Relaxed structures: amorphous Si82Al10Y8 oxide

A learned potential made each cell by melting and quenching, and DFT then relaxed it at 0 K.

A cell of the glass, with its volume free (Al3O65Si28Y3), relaxed in r2SCAN+rVV10:
99
Lattice="11.2578 0 0 0 11.2578 0 0 0 11.2578" pbc="T T T"
Si 1.286 1.859 0.044
O 10.401 9.038 0.036
Si 10.711 4.177 0.089
O 6.868 5.157 0.066
Si 5.871 0.009 0.288
O 11.178 2.666 0.416
O 4.329 5.659 0.539
O 4.487 0.771 0.617
Si 9.348 7.999 0.725
O 5.703 9.7 0.75
O 2.273 9.767 0.785
Al 8.761 1.1 0.891
O 7.109 0.725 0.977
Si 5.82 5.684 1.186
O 1.315 7.096 1.202
O 8.138 8.928 1.219
O 2.034 1.374 1.381
O 10.885 4.954 1.466
O 6.198 7.194 1.651
Si 6.611 8.76 1.714
Si 3.562 1.147 1.87
Si 0.16 6.366 2.028
O 10.062 7.283 1.978
Al 1.977 8.524 1.984
O 9.406 1.601 2.388
O 5.684 4.673 2.428
O 4.15 2.467 2.583
O 3.464 8.155 2.844
O 3.573 11.152 2.92
O 0.823 8.899 3.235
O 6.582 9.365 3.205
Si 4.565 3.86 3.288
O 3.182 4.72 3.421
O 0.758 5.993 3.495
O 9.868 10.338 3.553
Al 9.948 0.764 3.729
Si 10.811 9.165 4.151
Si 2.036 5.458 4.298
O 1.442 0.378 4.374
Si 3.629 8.117 4.414
Si 2.954 11.081 4.396
O 9.936 7.842 4.522
O 5.305 3.577 4.681
Si 6.387 9.237 4.792
O 2.87 6.769 5.012
O 5.142 8.198 4.984
O 2.98 9.542 5.076
O 3.824 0.782 5.346
O 10.569 1.229 5.327
O 6.103 10.724 5.392
O 7.678 8.669 5.547
O 1.539 4.606 5.567
O 0.072 9.806 5.611
Si 0.504 0.137 5.723
Si 8.903 7.637 5.749
O 8.37 6.119 6.002
Si 5.157 0.506 6.207
Si 5.538 3.509 6.29
O 5.798 1.913 6.599
O 6.96 4.158 6.762
O 1.392 0.167 7.034
Y 11.199 3.408 7.004
O 4.361 4.293 7.009
O 9.735 7.944 7.084
Si 7.412 5.626 7.24
Y 2.748 5.652 7.171
O 6.239 6.748 7.196
O 1.114 7.401 7.263
Y 2.12 9.351 7.373
O 10.649 5.397 7.549
O 4.652 10.997 7.545
O 3.778 7.747 7.603
Si 10.869 6.972 7.751
O 1.705 3.808 8.122
Si 5.276 7.546 8.193
O 10.561 1.855 8.379
O 5.893 8.981 8.634
O 7.939 5.553 8.797
Si 5.102 10.354 8.953
O 10.442 10.378 8.976
O 10.72 7.558 9.267
Si 10.58 0.702 9.497
O 5.205 6.599 9.517
O 2.899 5.415 9.593
O 1.339 9.213 9.598
O 3.62 10.099 9.593
Si 1.847 4.159 9.672
Si 10.956 9.063 9.782
O 5.987 0.017 9.914
O 0.476 4.779 10.248
O 0.797 0.697 10.297
Si 8.173 5.488 10.409
Si 3.904 6.377 10.441
O 9.427 0.857 10.624
O 2.313 2.918 10.583
Si 2.641 9.27 10.596
O 3.253 7.796 10.692
O 9.211 4.27 10.756
O 8.761 6.895 10.951

A cell of the glass, with its volume free (Al3O65Si28Y3), relaxed in r2SCAN+rVV10:
99
Lattice="11.1361 0 0 0 11.1361 0 0 0 11.1361" pbc="T T T"
Si 7.77 4.393 0.114
O 6.84 5.814 0.074
O 4.703 9.98 0.071
O 0.822 1.34 0.473
O 9.273 4.735 0.522
O 9.872 10.631 0.685
O 3.397 1.177 0.983
O 2.985 5.764 0.995
O 7.093 10.426 0.952
O 7.124 3.329 1.055
O 0.62 4.327 1.269
Si 5.638 9.777 1.391
Si 8.556 10.523 1.636
Y 4.91 6.373 1.714
Si 10.226 4.364 1.793
O 5.781 8.258 1.81
Si 2.028 4.886 1.914
Si 4.187 0.964 2.372
O 2.965 3.674 2.517
O 4.831 10.628 2.52
O 8.548 0.696 2.572
O 5.374 1.994 2.566
O 9.834 3.009 2.627
O 8.675 9.204 2.584
Al 6.584 3.145 2.653
O 9.874 5.561 2.838
O 6.153 4.808 3.027
O 1.458 5.584 3.24
Si 9.029 1.913 3.494
O 3.212 1.36 3.621
O 4.224 6.245 3.767
Si 3.182 2.939 3.939
O 7.587 2.53 4.05
O 1.742 7.947 4.062
Si 8.312 8.863 4.109
Si 5.209 5.156 4.331
Si 9.627 6.002 4.354
O 8.705 7.333 4.414
Si 1.442 6.434 4.575
O 6.744 9.043 4.567
O 0.349 10.253 4.574
O 9.877 1.296 4.721
O 4.567 3.63 4.708
O 1.971 3.191 4.97
Si 1.52 9.223 5.036
O 2.827 10.153 5.027
O 8.725 4.845 5.124
O 11.014 6.317 5.116
O 9.041 9.904 5.099
Si 10.251 10.96 5.343
O 6.19 5.674 5.534
O 2.334 5.688 5.746
Y 6.252 1.919 5.955
O 4.495 0.898 6.05
Si 6.352 9.378 6.097
Si 7.592 5.246 6.211
Si 2.064 4.151 6.264
Si 3.705 10.658 6.267
O 1.217 8.474 6.426
O 4.789 9.417 6.424
O 6.929 10.875 6.541
O 10.445 0.062 6.908
O 7.013 3.935 7.13
O 0.689 4.142 7.082
O 7.129 8.409 7.137
O 3.21 3.492 7.242
O 8.416 6.229 7.184
O 2.7 10.83 7.546
Al 0.364 7.906 7.786
O 9.79 8.509 7.758
Si 8.383 7.702 7.86
O 7.064 1.594 8.123
Si 7.083 11.101 8.219
Al 10.223 10.313 8.401
O 0.347 6.379 8.497
Si 0.596 4.798 8.604
Si 6.326 4.191 8.657
O 6.145 5.798 8.688
O 0.746 9.361 8.788
O 8.483 10.603 8.777
Y 9.293 2.275 8.95
Si 3.234 3.493 8.884
Si 2.255 10.024 8.875
O 5.825 10.319 8.894
O 4.893 3.594 9.082
O 3.461 8.944 9.091
O 10.56 3.922 9.227
O 2.133 4.634 9.247
O 8.056 7.469 9.437
O 10.724 0.512 9.477
O 7.579 3.858 9.678
O 2.786 2.235 9.791
Si 4.886 9.309 9.772
Si 6.67 6.774 9.876
O 5.537 7.854 10.107
O 2.269 10.907 10.194
Si 2.31 1.184 10.947
O 9.368 1.956 11.019
Si 10.501 0.821 11.072

A cell of the glass, with its volume free (Al3O65Si28Y3), relaxed in r2SCAN+rVV10:
99
Lattice="11.2097 0 0 0 11.2097 0 0 0 11.2097" pbc="T T T"
Si 1.962 7.072 0.053
O 3.422 6.429 0.26
O 1.129 10.844 0.318
O 5.893 7.964 0.368
O 3.872 9.829 0.439
Si 6.297 3.81 0.479
O 7.845 4.262 0.526
O 8.06 9.031 0.626
Si 9.559 9.451 0.733
Si 4.514 0.023 0.812
O 5.568 5.23 0.772
O 3.343 3.864 1.042
Si 9.408 3.915 1.03
Y 8.055 6.864 1.128
O 3.561 1.205 1.316
Si 3.999 5.345 1.267
O 1.54 7.702 1.457
O 10.196 8.151 1.534
Al 4.918 8.868 1.48
O 10.042 10.815 1.487
O 5.66 2.804 1.606
O 9.465 2.485 1.671
Si 0.445 10.981 1.837
Si 4.023 2.649 1.864
O 9.65 5.256 1.923
O 5.486 10.618 2.069
O 0.899 1.175 2.442
Si 0.353 8.12 2.494
O 3.77 5.709 2.804
O 0.749 9.694 2.792
O 4.427 8.21 2.934
O 7.452 0.952 2.961
O 7.373 6.907 3.101
Al 8.856 1.889 3.175
Si 6.286 0.013 3.416
O 3.704 2.745 3.429
O 0.323 3.553 3.704
O 0.032 7.143 3.703
Si 0.365 1.947 3.803
Si 4.005 6.964 3.841
O 8.419 3.42 3.972
O 10.15 1.278 4.14
Y 10.305 5.194 4.063
O 6.822 9.92 4.176
O 5.196 0.795 4.337
Si 6.854 6.718 4.605
Si 4.628 2.279 4.677
O 5.822 3.355 4.785
O 5.266 6.499 4.757
O 2.751 7.295 4.752
O 1.435 1.502 4.938
Si 7.331 3.794 5.084
O 7.595 5.394 5.233
Si 7.558 9.458 5.535
O 7.32 7.871 5.627
O 9.109 9.793 5.71
O 3.722 2.274 6.013
O 0.79 5.832 6.213
Al 1.861 7.274 6.203
Si 2.16 1.918 6.286
O 7.702 3.158 6.532
O 10.167 4.115 6.499
O 1.18 9.048 6.647
O 6.752 10.166 6.78
O 1.443 3.215 6.988
Si 0.465 4.518 7.093
O 2.121 0.531 7.158
Y 10.181 9.34 7.408
Si 8.884 3.717 7.458
O 2.798 7.043 7.642
Si 1.932 10.206 7.592
O 9.227 7.572 7.916
O 3.28 9.594 8.205
O 8.404 5.015 8.293
Si 7.036 10.668 8.26
O 9.327 2.497 8.407
O 8.691 11.049 8.422
O 6.3 0.892 8.528
O 0.201 4.848 8.658
Si 3.289 8.041 8.775
O 0.764 10.321 8.764
Si 8.639 6.496 8.921
O 4.801 7.716 9.211
Si 9.167 1.194 9.321
O 6.668 9.543 9.359
O 7.304 6.975 9.736
O 10.6 0.896 9.962
Si 6.411 1.535 10.019
O 2.18 8.052 9.997
Si 6.149 8.124 9.982
O 6.013 3.094 10.238
Si 10.942 5.207 10.159
O 9.687 6.283 10.179
Si 0.182 10.719 10.236
O 7.992 1.391 10.415
O 10.289 9.531 10.446
O 5.507 0.598 10.925
O 10.376 3.91 10.921
O 0.948 5.874 10.931

A cell of the glass, with its volume free (Al4O65Si28Y2), relaxed in r2SCAN+rVV10:
99
Lattice="11.2034 0 0 0 11.2034 0 0 0 11.2034" pbc="T T T"
Si 7.211 3.603 0.089
O 0.921 6.004 0.139
Si 6.878 0.704 0.161
Si 8.418 7.674 0.248
O 6.398 2.235 0.336
O 2.942 10.567 0.352
O 10.177 1.436 0.459
Si 4.084 0.416 0.733
O 3.461 1.939 0.686
O 2.855 4.393 0.705
O 8.832 9.121 0.913
Si 1.727 5.347 1.378
O 7.787 6.83 1.491
O 7.499 0.132 1.562
O 7.442 4.156 1.555
Si 10.562 1.258 1.974
Si 8.474 10.165 2.067
Si 8.068 5.442 2.236
O 4.373 0.485 2.349
O 9.679 5.176 2.268
O 0.867 0.754 2.358
O 0.889 4.248 2.353
O 2.179 6.559 2.38
O 0.681 8.774 2.49
O 9.884 10.983 2.516
O 10.145 2.554 2.838
Si 10.6 4.1 3.043
Al 0.37 10.362 3.081
Y 2.591 2.189 3.272
Si 1.406 7.623 3.365
O 7.937 9.463 3.401
O 7.387 5.407 3.688
Si 4.846 0.151 3.862
O 5.358 9.825 3.914
O 3.676 3.84 4.076
O 0.379 6.685 4.219
O 6.075 1.14 4.37
Si 6.752 9.214 4.48
O 10.396 4.502 4.623
O 2.144 8.387 4.612
O 3.543 0.588 4.699
O 6.576 7.639 4.759
O 0.491 10.411 4.783
O 1.228 2.406 4.882
Si 7.553 6.383 4.946
O 9.102 6.912 4.918
Si 10.445 6.053 5.107
Si 3.927 4.076 5.634
Si 1.278 9.335 5.673
Si 6.149 1.896 5.805
O 7.125 9.96 5.848
O 7.403 2.887 5.944
O 4.747 2.684 6.136
O 4.769 5.37 6.122
O 7.402 5.492 6.259
Si 1.322 2.889 6.395
O 2.566 3.953 6.532
O 0.162 8.46 6.528
O 10.612 6.033 6.834
O 2.268 9.983 6.76
O 6.096 0.815 7.032
O 0.032 3.594 7.03
Si 7.448 4.097 7.039
Y 3.552 0.72 7.081
O 3.496 7.397 7.086
O 4.752 9.955 7.187
Si 6.317 10.375 7.202
Si 4.773 6.49 7.36
O 1.565 1.673 7.469
O 6.132 7.327 7.632
Si 10.572 7.649 7.652
Al 3.378 8.96 7.731
O 8.842 4.15 7.821
Si 10.36 4.601 7.843
O 9.032 7.856 7.891
O 6.27 3.816 8.1
O 7.107 9.858 8.454
Al 7.403 8.134 8.554
O 4.512 5.66 8.748
O 0.23 7.431 9.013
Al 0.856 1.493 9.146
O 10.327 1.82 9.087
O 3.432 0.453 9.176
Si 5.3 4.39 9.286
O 10.764 5.026 9.322
O 2.859 9.081 9.361
O 4.19 3.33 9.782
O 1.003 11.075 9.773
Si 2.514 10.536 9.943
O 1.604 2.746 10.145
Si 11.047 6.372 10.209
O 7.412 7.783 10.246
O 8.077 0.704 10.267
Si 9.32 1.789 10.302
O 6.33 4.689 10.498
O 8.608 3.242 10.556
Si 2.98 3.117 10.844
O 9.766 6.91 10.991
O 5.453 11.178 11.166

A cell of the glass, with its volume free (Al3O65Si28Y3), relaxed in r2SCAN+rVV10:
99
Lattice="11.0232 0 0 0 11.0232 0 0 0 11.0232" pbc="T T T"
Si 1.312 8.788 0.065
Si 3.349 6.665 0.18
O 10.395 6.056 0.253
O 1.893 10.244 0.322
O 9.341 3.615 0.401
O 7.537 1.643 0.65
O 6.438 5.277 0.701
Si 9.776 7.468 0.732
Si 10.65 4.527 0.777
O 2.285 7.664 0.931
O 10.943 8.593 0.873
Si 7.364 10.999 1.167
O 3.211 1.555 1.443
O 4.035 5.997 1.554
O 5.772 0.579 1.728
O 6.663 9.465 1.749
Al 2.559 10.99 1.711
O 4.731 3.465 1.863
Si 5.334 4.992 1.861
O 9.134 7.257 2.202
O 3.824 9.808 2.237
O 8.711 10.98 2.151
O 10.873 4.615 2.354
Si 5.409 10.166 2.48
Si 3.41 2.692 2.589
O 1.506 0.163 3.043
O 2.318 3.766 3.027
Y 3.087 7.719 3.065
O 5.905 5.101 3.356
O 5.108 7.692 3.52
Al 0.93 4.619 3.697
Si 8.873 10.603 3.706
Si 8.963 7.584 3.751
O 3.81 1.867 3.958
O 8.409 9.084 3.994
O 5.644 10.174 4.107
O 1.604 6.304 4.172
O 1.36 8.843 4.191
Si 0.942 10.466 4.316
O 10.36 10.685 4.377
O 7.974 0.638 4.537
O 7.986 6.529 4.465
O 10.294 7.403 4.638
Si 5.403 8.691 4.731
O 6.654 2.97 4.79
Si 5.838 4.385 4.81
Si 0.807 7.478 5.028
O 11.011 4.177 5.114
O 4.339 4.015 5.25
Si 7.593 1.869 5.476
Si 3.758 2.513 5.451
O 3.961 8.75 5.546
O 1.578 11 5.71
O 6.455 8.135 5.806
O 8.956 2.576 5.942
Si 7.23 6.719 5.879
O 6.325 5.386 5.964
O 2.306 2.764 6.097
Si 10.163 3.607 6.325
O 4.589 1.599 6.477
O 1.095 7.655 6.57
O 7.089 1.167 6.896
Si 4.159 9.099 7.134
O 11.002 2.469 7.187
O 8.077 6.795 7.214
O 5.326 10.217 7.234
Si 1.623 10.719 7.312
O 9.607 4.696 7.367
Si 5.559 0.781 7.494
Si 1.574 2.567 7.519
O 2.803 9.719 7.713
O 0.205 10.046 7.739
Y 9.362 0.527 7.872
O 4.505 7.726 7.905
O 1.892 1.088 8.105
Al 0.42 8.216 8.108
Si 9.117 6.021 8.182
O 1.817 3.782 8.523
O 10.276 7.029 8.506
O 8.7 9.703 8.532
O 5.413 1.136 9.022
O 5.752 5.783 9.246
Si 5.361 7.371 9.22
O 6.595 8.352 9.327
O 9.09 1.819 9.45
O 8.305 5.56 9.532
O 1.328 8.319 9.584
Si 7.919 9.141 9.81
O 6.993 3.428 10.075
Si 2.242 4.083 10.073
Si 6.9 5.059 10.138
O 2.646 5.671 10.197
O 3.555 3.262 10.39
O 4.431 7.621 10.526
Si 8.37 2.578 10.647
O 8.693 8.063 10.741
O 7.554 10.457 10.668
Y 5.141 1.99 10.949
O 0.919 3.906 11.006
